Relaxed point defects in La2W3O12 (C2/c)

Each is one defect in a periodic cell, named by the atoms that it adds and removes. Nearby atoms may have rearranged, and its site needn't be the most stable one. Unless it was free, the lattice is the bulk crystal's, which may come from another functional.

One interstitial W atom (La12O72W19, charge +5, atomic moments summing to 1 μB), loosely relaxed in r2SCAN:
103
Lattice="0 11.8458 0 -0.0532 5.9229 -11.0504 -11.8534 5.9229 -0.0024" pbc="T T T"
O -4.539 8.367 -10.819
O -8.719 14.213 -10.699
W -6.949 13.62 -10.6
W -2.884 7.756 -10.46
O -0.752 14.138 -10.478
W -10.916 19.383 -10.508
O -9.312 11.227 -10.363
O -5.305 17.362 -10.412
O -9.134 20.033 -10.405
O -5.24 14.417 -10.287
La -10.747 13.16 -10.052
La -3.049 13.471 -10
La -6.809 19.24 -9.987
O -1.261 11.141 -9.86
O -4.56 11.448 -9.783
O -8.523 17.272 -9.784
O -0.62 17.291 -9.771
O -1.238 8.53 -9.606
O -6.982 12.877 -8.987
O -3.198 6.924 -8.92
O -10.815 18.641 -8.877
O -5.796 9.259 -8.582
O -2.457 15.342 -8.579
O -10.903 15.71 -8.638
W -1.028 9.926 -8.289
W -1.025 16.328 -8.29
W -9.232 16.486 -8.34
W -4.684 10.554 -8.242
O -8.131 15.182 -8
O -11.45 21.258 -8.01
O -3.012 9.781 -7.945
O -3.086 12.735 -7.702
O -10.704 12.851 -7.662
O -6.929 18.795 -7.598
O -0.818 8.526 -6.974
O -1.429 5.442 -6.807
O -5.383 11.352 -6.8
O -9.353 17.371 -6.793
O -0.799 11.138 -6.728
La -7.099 13.323 -6.599
La -10.856 19.397 -6.582
La -3.154 7.233 -6.528
O -8.666 8.499 -6.3
O -8.6 11.443 -6.171
O -4.774 14.107 -6.163
O -4.595 17.149 -6.216
W -2.987 13.465 -6.068
W -11.021 13.683 -6.122
O -1.298 14.142 -6.097
W -6.958 7.699 -5.987
O -5.187 8.291 -5.89
O -9.367 14.292 -5.756
O -6.682 15.392 -5.216
O -10.62 9.594 -5.149
O -2.905 11.96 -5.086
O -2.576 9.3 -4.967
W -8.868 10.158 -5.017
W -1.213 10.435 -4.963
O -11.464 12.455 -4.975
W -4.907 15.889 -5.037
O -7.253 6.387 -4.867
O -11.561 15.341 -4.89
O -3.165 15.109 -4.77
O -7.148 9.361 -4.694
La -0.979 4.436 -4.497
La -4.969 10.306 -4.39
La -8.785 16.323 -4.42
O -6.479 12.297 -4.274
O -10.553 18.204 -4.314
O -2.56 6.403 -4.244
O -4.935 4.881 -3.466
O -8.924 10.979 -3.432
O -1.093 11.206 -3.388
O -0.452 2.455 -3.171
O -8.301 14.263 -3.113
O -4.33 8.345 -2.983
W -10.935 7.328 -2.815
W -6.928 13.212 -2.767
W -2.92 7.324 -2.714
O -9.52 8.345 -2.552
O -1.549 8.372 -2.352
O -5.553 14.26 -2.419
O -0.916 5.296 -2.133
O -4.927 10.975 -2.102
O -8.921 16.727 -2.061
O -11.293 6.405 -1.287
O -7.376 12.296 -1.26
O -3.311 6.357 -1.215
La -5.072 4.471 -1.106
La -8.885 10.304 -1.146
La -1.02 10.354 -1.028
O -6.704 9.361 -0.839
O -10.687 15.106 -0.759
O -6.603 6.382 -0.667
O -2.293 3.487 -0.649
W -0.793 4.51 -0.565
O -11.278 9.303 -0.563
O -2.392 12.45 -0.557
W -4.983 10.155 -0.515
W -8.948 15.889 -0.49
O -3.231 9.591 -0.382
O -10.938 11.963 -0.448
O -7.174 15.387 -0.317

O in place of one La atom (La11O73W18, charge +1), loosely relaxed in r2SCAN:
102
Lattice="0 11.8458 0 -0.0532 5.9229 -11.0504 -11.8534 5.9229 -0.0024" pbc="T T T"
O -4.784 8.252 -10.763
W -3.042 7.675 -10.649
O -1.463 11.49 -10.463
O -8.885 11.798 -10.484
O -0.833 14.273 -10.478
O -1.426 8.643 -10.366
W -7.165 13.465 -10.392
O -5.473 17.282 -10.361
W -10.906 19.685 -10.395
O -5.378 14.225 -10.196
O -9.147 20.441 -10.087
La -3.051 13.319 -9.962
La -6.948 19.298 -9.965
O -4.557 11.305 -9.785
O -8.788 14.457 -9.798
O -0.998 17.078 -9.795
O -8.52 17.161 -9.654
O -11.11 14.12 -9.111
O -3.082 6.898 -9.048
O -10.883 18.677 -8.919
O -6.839 12.667 -8.831
O -6.308 9.376 -8.537
O -10.91 15.267 -8.425
W -8.7 15.91 -8.393
O -11.215 13.106 -8.278
O -2.553 15.087 -8.295
W -1.106 16.142 -8.307
W -4.927 10.428 -8.241
O -11.416 21.183 -8.1
O -3.539 9.382 -7.974
O -7.071 15.509 -7.939
O -3.003 12.561 -7.595
O -6.877 18.703 -7.594
O -9.339 16.862 -6.972
O -1.338 5.405 -6.888
O -9.172 14.157 -6.863
La -3.068 7.345 -6.656
O -5.347 11.294 -6.688
La -10.827 19.247 -6.628
O -0.807 8.426 -6.485
La -6.824 13.261 -6.505
O -8.606 8.465 -6.329
W -10.875 13.807 -6.279
O -4.672 14.291 -6.309
O -0.61 11.407 -6.22
O -4.603 17.293 -6.25
O -8.461 11.4 -6.15
W -2.918 13.527 -6.092
W -6.912 7.665 -6.018
O -1.164 14.136 -5.999
O -5.179 8.272 -5.898
O -10.96 12.351 -5.374
O -2.679 9.58 -5.297
W -0.946 10.057 -5.174
O -10.509 9.506 -5.103
O -6.597 15.411 -5.147
W -4.833 15.996 -5.095
W -8.778 10.122 -4.994
O -10.916 15.174 -4.986
O -7.218 6.375 -4.855
O -3.085 15.265 -4.859
O -3.19 12.339 -4.838
O -7.099 9.309 -4.667
La -0.895 4.404 -4.533
O -2.315 6.417 -4.399
La -4.825 10.285 -4.373
La -8.711 16.378 -4.417
O -10.322 18.312 -4.263
O -6.345 12.253 -4.19
O -8.496 14.044 -3.6
O -4.806 4.938 -3.494
O -0.871 10.645 -3.519
O -8.849 10.953 -3.401
O -4.023 8.251 -3.219
O -0.349 2.536 -3.058
W -7.123 13.2 -2.854
W -2.765 7.118 -2.743
W -10.833 7.368 -2.742
O -5.926 14.411 -2.448
O -1.302 5.208 -2.217
O -1.452 8.17 -2.24
O -9.436 8.316 -2.188
O -8.82 16.6 -2.052
O -5.266 10.545 -2.007
O -11.365 18.108 -1.478
O -7.569 12.433 -1.266
O -3.532 6.402 -1.237
La -5.088 4.491 -1.075
La -9.077 10.435 -1.005
La -1.11 10.362 -1.019
O -2.831 3.421 -0.941
O -2.691 12.318 -0.762
O -6.654 6.469 -0.658
W -1.152 4.327 -0.61
O -11.278 9.801 -0.583
O -10.529 12.602 -0.615
O -7.013 9.23 -0.477
O -10.704 15.571 -0.389
O -3.393 9.504 -0.256
W -5.167 9.956 -0.326
W -8.891 16.194 -0.305
O -7.188 15.514 -0.202

O in place of one La atom (La11O73W18, charge -1), loosely relaxed in r2SCAN:
102
Lattice="0 11.8458 0 -0.0532 5.9229 -11.0504 -11.8534 5.9229 -0.0024" pbc="T T T"
W -3.009 7.75 -10.628
O -4.774 8.359 -10.648
O -1.494 11.484 -10.49
O -0.816 14.253 -10.546
W -10.914 19.577 -10.508
O -1.424 8.682 -10.375
O -9.15 11.48 -10.442
O -5.385 17.362 -10.385
W -7.014 13.677 -10.322
O -9.203 20.344 -10.18
O -5.311 14.403 -10.098
O -8.65 14.64 -10.054
La -3.015 13.349 -9.993
La -6.928 19.329 -9.978
O -4.635 11.4 -9.766
O -0.903 17.089 -9.791
O -8.533 17.264 -9.712
O -3.052 6.95 -9.027
O -10.957 18.651 -8.984
O -6.985 12.754 -8.8
O -10.66 13.663 -8.817
O -6.393 9.431 -8.545
O -2.504 15.126 -8.362
W -8.783 16.017 -8.448
W -4.991 10.462 -8.256
W -1.066 16.186 -8.29
O -10.479 14.961 -8.135
O -3.6 9.431 -7.988
O -11.416 21.186 -8.049
O -7.244 15.425 -7.873
O -10.79 12.755 -7.71
O -3.023 12.59 -7.636
O -6.886 18.7 -7.626
O -9.383 16.956 -7.024
O -1.369 5.401 -6.85
La -3.007 7.378 -6.669
O -5.391 11.326 -6.702
La -10.884 19.23 -6.659
La -6.881 13.3 -6.451
O -0.744 8.409 -6.353
O -4.681 14.352 -6.368
O -8.635 8.411 -6.328
O -8.519 11.372 -6.154
O -0.643 11.42 -6.241
O -4.588 17.288 -6.216
W -2.975 13.546 -6.131
W -6.919 7.636 -6.032
W -10.825 13.696 -6.023
O -1.226 14.156 -6.019
O -5.188 8.25 -5.926
O -9.057 14.181 -5.899
O -2.713 9.548 -5.35
O -10.553 9.48 -5.152
W -0.98 10.088 -5.156
W -8.815 10.076 -5.016
O -11.091 12.334 -4.994
O -6.552 15.381 -5.027
W -4.819 16.031 -5.018
O -7.221 6.324 -4.899
O -3.276 12.345 -4.896
O -3.127 15.238 -4.77
O -11.042 15.263 -4.828
O -7.109 9.284 -4.703
La -0.925 4.415 -4.508
La -8.774 16.293 -4.457
O -2.396 6.416 -4.41
La -4.825 10.287 -4.432
O -10.366 18.307 -4.319
O -6.452 12.27 -4.192
O -1.073 10.752 -3.518
O -4.806 5.034 -3.445
O -8.899 10.855 -3.408
O -4.084 8.264 -3.204
O -0.358 2.498 -3.102
O -8.34 14.221 -3.148
W -10.843 7.335 -2.776
W -2.817 7.112 -2.747
W -6.939 13.233 -2.73
O -5.571 14.291 -2.405
O -1.498 8.182 -2.293
O -1.424 5.229 -2.242
O -9.434 8.273 -2.229
O -4.983 10.846 -2.076
O -8.85 16.804 -2.135
O -11.381 18.088 -1.501
O -3.589 6.457 -1.2
O -7.398 12.328 -1.227
O -2.904 3.441 -1.012
La -5.096 4.494 -1.047
La -9.062 10.367 -1.021
La -1.111 10.378 -1.04
O -6.788 9.343 -0.711
O -11.34 9.788 -0.735
O -10.538 12.444 -0.682
O -2.656 12.369 -0.723
O -10.712 15.351 -0.705
W -1.222 4.298 -0.634
O -6.766 6.552 -0.516
W -5.072 10.114 -0.45
W -8.962 16.086 -0.48
O -7.229 15.398 -0.394
O -3.341 9.503 -0.314

O in place of one La atom (La11O73W18, charge -3), loosely relaxed in r2SCAN:
102
Lattice="0 11.8458 0 -0.0532 5.9229 -11.0504 -11.8534 5.9229 -0.0024" pbc="T T T"
W -2.962 7.765 -10.671
O -4.737 8.312 -10.738
O -8.916 11.413 -10.48
O -1.435 11.49 -10.509
W -6.87 13.542 -10.502
O -0.766 14.222 -10.459
O -8.472 14.314 -10.523
O -1.363 8.69 -10.415
O -5.35 17.327 -10.443
W -10.852 19.57 -10.424
O -5.227 14.443 -10.203
O -9.128 20.334 -10.159
La -3.006 13.348 -10.042
La -6.872 19.282 -10.009
O -4.514 11.368 -9.879
O -0.977 17.057 -9.763
O -8.423 17.32 -9.784
O -3.03 7.05 -9.024
O -6.757 12.666 -8.922
O -10.816 18.631 -8.892
O -6.372 9.51 -8.685
O -10.361 15.499 -8.675
O -10.038 12.471 -8.39
W -5.029 10.586 -8.31
O -2.551 15.09 -8.317
W -1.1 16.153 -8.262
W -8.962 16.414 -8.28
O -11.431 21.176 -8.033
O -3.691 9.52 -7.921
O -7.621 15.311 -7.896
O -3.16 12.575 -7.704
O -6.934 18.762 -7.608
O -10.677 12.69 -7.24
O -1.402 5.402 -6.85
La -3.03 7.444 -6.667
O -5.519 11.368 -6.728
O -9.363 17.317 -6.729
La -7.127 13.326 -6.623
La -10.928 19.254 -6.554
O -4.797 14.368 -6.433
O -4.66 17.331 -6.285
O -8.673 8.439 -6.246
O -0.791 8.425 -6.241
O -0.643 11.394 -6.19
W -3.074 13.587 -6.22
O -1.306 14.144 -6.063
W -6.954 7.659 -5.985
O -8.596 11.369 -6.036
O -5.222 8.266 -5.899
O -9.207 14.255 -5.783
W -10.961 13.602 -5.735
O -2.755 9.571 -5.29
O -6.646 15.413 -5.118
W -4.912 16.043 -5.117
O -10.601 9.467 -5.049
W -1.021 10.123 -5.043
O -3.364 12.398 -4.974
W -8.857 10.067 -4.909
O -3.197 15.275 -4.899
O -7.216 6.349 -4.847
O -7.123 9.295 -4.654
O -11.284 12.306 -4.561
O -11.176 15.267 -4.568
La -0.966 4.433 -4.48
La -4.871 10.362 -4.476
La -8.845 16.294 -4.458
O -2.491 6.434 -4.423
O -6.533 12.295 -4.246
O -10.483 18.288 -4.244
O -4.865 5.001 -3.519
O -1.214 10.885 -3.449
O -8.894 10.844 -3.306
O -4.108 8.327 -3.186
O -0.454 2.499 -3.058
O -8.354 14.237 -3.112
W -2.836 7.174 -2.775
W -6.94 13.242 -2.761
W -10.906 7.365 -2.732
O -5.53 14.274 -2.515
O -1.479 8.215 -2.349
O -9.455 8.3 -2.326
O -1.428 5.236 -2.249
O -4.84 10.941 -2.144
O -8.882 16.788 -2.146
O -11.364 18.14 -1.405
O -7.333 12.299 -1.264
O -3.565 6.465 -1.249
La -5.054 4.448 -1.123
O -2.855 3.425 -1.029
O -6.588 9.28 -0.955
La -1.044 10.365 -1.034
La -8.963 10.281 -0.915
O -11.291 9.805 -0.811
W -1.163 4.305 -0.655
O -6.558 6.41 -0.711
O -2.594 12.346 -0.713
W -4.976 10.124 -0.553
O -10.504 12.445 -0.601
O -10.684 15.347 -0.627
O -7.185 15.277 -0.526
W -8.888 16.024 -0.514
O -3.239 9.502 -0.388

O in place of one La atom (La11O73W18, charge -2, atomic moments summing to 0.8 μB), loosely relaxed in r2SCAN:
102
Lattice="0 11.8458 0 -0.0532 5.9229 -11.0504 -11.8534 5.9229 -0.0024" pbc="T T T"
O -4.723 8.33 -10.702
W -2.956 7.76 -10.623
O -1.427 11.508 -10.511
W -6.887 13.559 -10.531
O -0.76 14.236 -10.485
O -8.509 14.296 -10.546
W -10.864 19.54 -10.463
O -9.021 11.353 -10.427
O -5.343 17.335 -10.445
O -1.406 8.724 -10.333
O -5.218 14.433 -10.22
O -9.145 20.301 -10.191
La -2.997 13.357 -10.023
La -6.878 19.271 -10.024
O -4.526 11.357 -9.839
O -0.869 17.103 -9.759
O -8.442 17.315 -9.794
O -3.039 6.978 -9.005
O -6.804 12.704 -8.941
O -10.841 18.641 -8.906
O -6.382 9.46 -8.657
O -10.358 15.494 -8.647
O -2.516 15.154 -8.357
W -5.017 10.517 -8.303
W -1.072 16.205 -8.257
W -8.964 16.433 -8.272
O -9.586 12.932 -8.183
O -11.429 21.201 -7.995
O -3.659 9.47 -7.918
O -7.629 15.337 -7.868
O -3.084 12.611 -7.675
O -6.964 18.733 -7.611
O -10.684 12.727 -7.474
O -1.373 5.434 -6.822
O -5.487 11.361 -6.754
La -3.071 7.39 -6.665
O -9.384 17.318 -6.715
La -7.091 13.316 -6.647
La -10.943 19.256 -6.561
O -4.791 14.342 -6.408
O -8.695 8.442 -6.262
O -0.746 8.392 -6.335
O -4.66 17.3 -6.274
O -0.665 11.372 -6.187
W -3.074 13.558 -6.159
O -8.63 11.381 -6.071
W -6.979 7.66 -6.005
O -1.315 14.14 -6.007
O -5.245 8.269 -5.926
O -9.265 14.223 -5.815
W -10.981 13.646 -5.737
O -2.726 9.519 -5.262
O -10.621 9.479 -5.055
O -6.668 15.405 -5.126
W -4.93 16.023 -5.096
W -1.033 10.13 -5.015
W -8.878 10.081 -4.928
O -3.361 12.336 -4.943
O -7.226 6.365 -4.847
O -3.223 15.241 -4.84
O -7.145 9.309 -4.677
O -11.236 12.286 -4.684
O -11.188 15.224 -4.562
La -1.017 4.374 -4.462
La -4.9 10.337 -4.464
O -2.481 6.415 -4.412
La -8.815 16.338 -4.434
O -6.535 12.297 -4.265
O -10.484 18.265 -4.244
O -4.897 4.997 -3.511
O -1.189 10.933 -3.458
O -8.915 10.871 -3.335
O -4.127 8.3 -3.199
O -0.468 2.46 -3.074
O -8.374 14.244 -3.141
W -2.833 7.18 -2.775
W -6.96 13.245 -2.783
W -10.904 7.357 -2.736
O -5.556 14.28 -2.515
O -9.462 8.321 -2.367
O -1.484 8.254 -2.391
O -1.382 5.243 -2.246
O -4.846 10.91 -2.142
O -8.866 16.812 -2.135
O -11.34 18.139 -1.396
O -7.349 12.303 -1.286
O -3.543 6.466 -1.244
La -5.049 4.444 -1.104
O -2.839 3.426 -1.035
La -1.039 10.379 -1.005
O -6.606 9.286 -0.931
La -8.993 10.276 -0.928
O -11.319 9.735 -0.79
O -6.59 6.389 -0.704
O -2.558 12.375 -0.698
O -10.676 15.296 -0.697
W -1.174 4.307 -0.646
O -10.531 12.392 -0.624
W -4.973 10.116 -0.537
O -7.188 15.288 -0.505
W -8.904 16.009 -0.517
O -3.228 9.513 -0.377

O in place of one W atom (La12O73W17, charge +2), loosely relaxed in r2SCAN:
102
Lattice="0 11.8458 0 -0.0532 5.9229 -11.0504 -11.8534 5.9229 -0.0024" pbc="T T T"
W -2.928 7.745 -10.901
O -0.846 14.261 -10.662
O -4.639 8.204 -10.596
O -8.707 14.241 -10.576
W -6.98 13.6 -10.539
W -10.947 19.6 -10.546
O -1.26 8.523 -10.41
O -9.318 11.45 -10.36
O -1.383 11.408 -10.415
O -5.342 17.367 -10.386
O -5.224 14.341 -10.281
O -9.202 20.345 -10.261
La -2.99 13.317 -10.113
La -6.979 19.264 -10.001
La -10.898 13.397 -9.932
O -4.539 11.292 -9.796
O -8.554 17.319 -9.763
O -1.303 5.972 -9.659
O -2.535 6.607 -9.311
O -6.95 12.794 -8.948
O -10.997 18.951 -8.878
O -6.393 9.371 -8.63
O -10.33 15.359 -8.566
W -4.937 10.315 -8.324
W -8.916 16.37 -8.26
O -3.545 9.225 -8.113
O -1.129 16.312 -8.007
O -2.728 14.315 -7.907
O -7.509 15.355 -7.945
O -11.774 21.822 -7.93
O -6.938 18.62 -7.664
O -10.842 12.78 -7.623
O -2.836 12.848 -7.624
O -1.566 5.115 -6.91
O -5.259 11.298 -6.842
O -9.357 17.3 -6.763
La -3.032 7.384 -6.643
La -6.966 13.332 -6.594
La -10.909 19.233 -6.511
O -8.638 8.442 -6.391
O -0.779 8.354 -6.327
O -8.516 11.394 -6.191
O -0.65 11.356 -6.219
O -4.626 17.279 -6.225
W -6.948 7.63 -6.093
O -5.207 8.263 -6.056
O -4.74 14.308 -6.131
W -10.871 13.567 -6.024
W -2.94 13.707 -5.872
O -9.141 14.205 -5.931
O -1.167 14.142 -5.708
O -2.722 9.462 -5.261
O -10.526 9.439 -5.126
W -0.974 10.055 -5.094
O -6.643 15.49 -5.058
W -8.79 10.093 -5.049
W -4.908 16.055 -5.011
O -7.233 6.387 -4.897
O -11.13 12.26 -4.883
O -3.231 12.297 -4.893
O -7.095 9.304 -4.765
O -11.098 15.232 -4.773
O -3.129 15.297 -4.686
La -4.853 10.307 -4.474
La -0.801 4.43 -4.419
O -2.432 6.37 -4.412
La -8.86 16.294 -4.446
O -6.437 12.33 -4.26
O -10.49 18.263 -4.203
O -1.064 10.806 -3.475
O -4.824 5.084 -3.443
O -8.86 10.865 -3.441
O -4.36 8.197 -3.264
O -8.313 14.267 -3.126
O -0.34 2.528 -2.921
W -2.996 7.175 -2.861
W -6.904 13.272 -2.783
W -10.858 7.316 -2.666
O -1.705 8.28 -2.42
O -5.53 14.334 -2.438
O -9.431 8.271 -2.299
O -1.05 5.144 -2.129
O -4.913 10.78 -2.083
O -8.961 16.848 -2.077
O -3.488 6.372 -1.291
O -7.327 12.345 -1.283
O -11.372 6.384 -1.192
La -5.094 4.507 -1.099
La -1.133 10.329 -1.116
La -8.937 10.389 -1.059
O -2.753 3.432 -0.977
O -2.679 12.42 -1.045
O -6.676 6.4 -0.667
O -6.739 9.365 -0.72
O -10.714 15.33 -0.745
W -0.996 4.264 -0.567
O -10.588 12.347 -0.588
W -8.966 16.084 -0.46
O -11.125 9.619 -0.425
W -5.002 10.111 -0.432
O -7.225 15.458 -0.391
O -3.236 9.582 -0.244

O in place of one W atom (La12O73W17, charge -2), loosely relaxed in r2SCAN:
102
Lattice="0 11.8458 0 -0.0532 5.9229 -11.0504 -11.8534 5.9229 -0.0024" pbc="T T T"
O -4.7 8.307 -10.651
W -6.934 13.589 -10.63
O -8.681 14.205 -10.635
O -5.402 17.214 -10.571
W -2.974 7.677 -10.529
O -0.73 14.255 -10.543
W -10.857 19.512 -10.478
O -9.251 11.384 -10.356
O -1.385 11.484 -10.431
O -5.206 14.341 -10.443
O -1.28 8.484 -10.188
La -2.996 13.371 -10.158
O -9.135 20.281 -10.209
La -6.871 19.227 -10.06
La -10.847 13.341 -9.939
O -4.519 11.343 -9.848
O -8.523 17.279 -9.828
O -0.62 17.282 -9.713
O -3.053 6.864 -8.95
O -6.91 12.822 -9.013
O -10.891 18.662 -8.901
O -6.332 9.404 -8.659
O -2.463 15.28 -8.627
O -10.353 15.375 -8.581
W -4.964 10.463 -8.31
W -1.053 16.282 -8.265
W -8.938 16.387 -8.303
O -7.559 15.337 -7.987
O -11.485 21.206 -7.963
O -3.575 9.472 -7.865
O -3.007 12.669 -7.722
O -6.992 18.65 -7.717
O -10.734 12.798 -7.615
O -1.471 5.358 -6.769
O -5.475 11.378 -6.836
O -9.321 17.328 -6.808
La -7.11 13.327 -6.612
La -3.002 7.431 -6.466
O -0.851 8.376 -6.53
La -10.944 19.233 -6.515
O -8.734 8.453 -6.414
O -4.748 14.295 -6.416
O -8.608 11.379 -6.205
O -4.586 17.286 -6.232
W -7.029 7.646 -6.137
O -5.33 8.296 -6.063
W -3.063 13.476 -6.127
W -11.08 13.664 -6.067
O -1.343 14.133 -6.054
O -9.257 14.257 -5.867
O -0.595 11.402 -5.502
O -6.655 15.389 -5.294
O -10.66 9.521 -5.177
W -8.911 10.092 -5.058
W -4.912 15.968 -5.122
O -3.32 12.183 -4.969
O -7.21 6.376 -4.949
O -11.406 12.385 -4.895
O -10.93 15.392 -4.931
O -3.232 15.161 -4.769
O -7.229 9.271 -4.741
O -0.526 10.513 -4.565
O -3.121 8.796 -4.543
La -8.751 16.296 -4.463
La -1.01 4.429 -4.437
La -4.933 10.242 -4.445
O -10.121 18.369 -4.355
O -6.487 12.317 -4.337
O -2.622 6.315 -4.122
O -5.093 4.863 -3.511
O -8.965 10.878 -3.456
O -0.431 2.229 -3.301
O -0.202 11.108 -3.222
O -8.092 14.293 -3.116
W -3.042 7.666 -2.923
W -10.932 7.14 -2.816
W -6.799 13.155 -2.754
O -4.589 8.684 -2.522
O -5.407 14.168 -2.366
O -9.69 8.303 -2.338
O -1.557 8.383 -2.299
O -5.158 11.194 -2.199
O -0.819 4.835 -2.086
O -8.968 16.847 -2.073
O -3.479 6.552 -1.464
O -7.465 12.338 -1.256
O -11.385 6.437 -1.165
La -4.948 4.481 -1.141
La -9.012 10.334 -1.078
La -1.009 10.374 -0.98
O -6.783 9.329 -0.882
O -2.714 3.438 -0.792
W -5.013 10.091 -0.762
O -10.62 15.236 -0.75
O -6.65 6.348 -0.717
O -2.599 12.354 -0.667
O -10.568 12.33 -0.616
W -8.916 16.035 -0.478
W -1.005 4.192 -0.434
O -3.237 9.675 -0.424
O -7.176 15.431 -0.431
O -11.128 9.533 -0.216

O in place of one W atom (La12O73W17, charge -4), loosely relaxed in r2SCAN:
102
Lattice="0 11.8458 0 -0.0532 5.9229 -11.0504 -11.8534 5.9229 -0.0024" pbc="T T T"
O -4.703 8.291 -10.715
W -6.858 13.615 -10.569
O -0.656 14.296 -10.582
O -5.371 17.221 -10.582
W -2.972 7.694 -10.531
O -1.359 11.527 -10.467
O -8.599 14.24 -10.538
W -10.799 19.516 -10.493
O -5.15 14.383 -10.398
O -9.197 11.394 -10.319
La -2.941 13.405 -10.204
O -9.082 20.278 -10.179
O -1.294 8.514 -10.143
La -6.831 19.213 -10.031
La -10.832 13.342 -9.908
O -4.458 11.369 -9.843
O -8.511 17.245 -9.812
O -0.651 17.28 -9.682
O -6.824 12.828 -8.961
O -10.858 18.627 -8.955
O -3.129 6.907 -8.94
O -6.228 9.45 -8.655
O -2.505 15.259 -8.687
O -10.31 15.309 -8.464
W -4.925 10.564 -8.257
W -1.076 16.227 -8.282
W -8.908 16.367 -8.274
O -11.498 21.155 -8.014
O -7.496 15.358 -7.943
O -3.571 9.557 -7.752
O -10.488 12.623 -7.659
O -3.173 12.685 -7.724
O -6.974 18.675 -7.7
O -0.82 8.076 -6.941
O -1.516 5.286 -6.783
O -5.537 11.397 -6.762
O -9.272 17.332 -6.805
La -3.014 7.392 -6.466
La -7.184 13.36 -6.549
La -11.021 19.178 -6.495
O -8.724 8.457 -6.402
O -4.84 14.302 -6.354
W -11.057 13.584 -6.233
O -4.648 17.241 -6.189
W -7.053 7.608 -6.08
O -8.577 11.345 -6.146
O -0.452 11.462 -6.13
W -3.145 13.489 -6.121
O -1.47 14.241 -6.132
O -5.342 8.238 -5.988
O -9.299 14.244 -5.811
O -0.681 10.263 -5.424
O -11.261 15.457 -5.365
O -10.697 9.563 -5.198
O -6.741 15.395 -5.123
W -8.933 10.048 -5.035
O -3.349 12.185 -4.959
O -11.474 12.406 -4.978
W -4.998 15.974 -5.022
O -7.276 6.306 -4.94
O -7.245 9.219 -4.674
O -3.325 15.127 -4.685
O -3.148 8.777 -4.547
La -1.044 4.374 -4.446
La -4.974 10.245 -4.435
La -9.131 16.323 -4.412
O -10.028 18.556 -4.377
O -6.595 12.345 -4.282
O -2.595 6.313 -4.116
O -0.493 2.118 -3.403
O -5.071 4.956 -3.446
O -8.994 10.835 -3.43
O -8.284 14.318 -3.025
W -3.008 7.686 -2.935
O -11.431 17.052 -2.921
W -11.003 7.06 -2.789
W -6.915 13.242 -2.741
O -4.585 8.686 -2.515
O -5.509 14.261 -2.414
O -1.534 8.438 -2.343
O -9.721 8.236 -2.212
O -5.055 11.224 -2.219
O -0.75 4.735 -2.079
O -8.759 16.908 -2.009
O -3.414 6.573 -1.459
O -7.431 12.332 -1.255
La -4.935 4.502 -1.1
La -8.989 10.239 -1.089
La -0.845 10.5 -1.088
O -11.528 6.721 -0.96
O -6.719 9.319 -0.9
O -2.702 3.46 -0.762
W -4.956 10.108 -0.793
O -10.513 15.273 -0.772
O -6.582 6.371 -0.654
O -10.495 12.363 -0.663
O -2.576 12.372 -0.658
O -3.193 9.691 -0.482
W -8.832 16.059 -0.452
W -0.964 4.187 -0.396
O -7.103 15.406 -0.363
O -11.085 9.615 -0.077

O in place of one W atom (La12O73W17, charge -6), loosely relaxed in r2SCAN:
102
Lattice="0 11.8458 0 -0.0532 5.9229 -11.0504 -11.8534 5.9229 -0.0024" pbc="T T T"
O -4.623 8.314 -10.849
O -0.617 13.969 -10.769
O -8.625 14.196 -10.83
W -2.888 7.684 -10.685
W -6.886 13.661 -10.643
O -1.33 11.309 -10.453
O -1.22 8.485 -10.378
O -9.066 11.33 -10.413
O -5.218 17.313 -10.38
O -8.847 20.194 -10.439
O -5.165 14.417 -10.286
W -10.736 19.568 -10.274
O -0.392 17.469 -10.174
La -10.882 13.168 -9.993
La -6.743 19.314 -9.979
O -4.399 11.407 -9.822
La -2.802 13.397 -9.826
O -8.273 17.25 -9.801
O -3.094 6.973 -9.074
O -6.968 12.952 -8.993
O -10.625 18.172 -8.944
O -10.462 15.423 -8.817
O -10.742 20.638 -8.758
O -6.029 9.493 -8.71
W -9.217 16.582 -8.361
O -1.431 14.354 -8.252
W -4.748 10.618 -8.196
O -3.447 9.515 -7.772
O -2.791 14.772 -7.781
O -7.93 15.461 -7.803
O -7.007 18.86 -7.588
O -3.317 12.283 -7.549
O -10.778 12.882 -7.511
La -11.175 19.371 -6.871
O -5.632 11.317 -6.737
O -9.581 17.334 -6.709
La -3.003 7.236 -6.612
La -7.16 13.382 -6.617
O -1.647 5.607 -6.436
O -4.92 14.308 -6.361
O -8.785 8.444 -6.202
O -0.823 8.475 -6.23
O -8.651 11.333 -6.152
O -0.782 11.318 -6.161
W -3.167 13.511 -6.158
O -4.801 17.239 -6.209
W -7.059 7.707 -5.938
W -11.002 13.6 -5.906
O -5.311 8.264 -5.801
O -1.439 13.912 -5.702
O -9.256 14.195 -5.706
O -10.734 9.566 -5.165
O -6.787 15.355 -5.066
W -5.041 15.985 -5.011
O -2.761 9.476 -4.94
W -8.991 10.126 -4.927
W -1.045 10.146 -4.891
O -3.593 12.325 -4.883
O -7.334 6.359 -4.839
O -3.37 15.192 -4.754
La -1.141 4.504 -4.664
O -11.252 12.313 -4.748
O -7.239 9.364 -4.645
O -11.184 15.285 -4.576
La -4.961 10.372 -4.451
La -8.956 16.332 -4.494
O -6.588 12.372 -4.27
O -10.569 18.386 -4.339
O -2.784 6.489 -4.146
O -5.077 5.015 -3.451
O -8.97 11.099 -3.425
O -1.058 11.064 -3.371
O -0.497 2.577 -3.014
O -8.348 14.336 -2.98
W -10.858 7.559 -2.887
O -4.445 8.504 -2.852
O -9.411 8.612 -2.799
W -6.905 13.34 -2.779
W -2.993 7.488 -2.681
O -5.466 14.346 -2.574
O -1.533 8.46 -2.501
O -0.97 5.196 -2.183
O -4.851 11.011 -2.082
O -8.784 16.82 -2.133
O -11.021 6.549 -1.425
O -7.191 12.376 -1.283
O -3.333 6.501 -1.21
La -4.894 4.484 -1.074
O -2.661 3.426 -1.006
La -8.951 10.492 -1.038
La -0.86 10.423 -0.87
O -6.613 9.401 -0.838
O -2.616 12.304 -0.786
W -0.968 4.238 -0.685
O -6.487 6.422 -0.705
O -10.502 15.24 -0.718
O -11.109 9.488 -0.643
W -4.868 10.142 -0.521
O -10.252 12.331 -0.474
O -6.99 15.441 -0.496
W -8.781 15.979 -0.542
O -3.137 9.526 -0.343
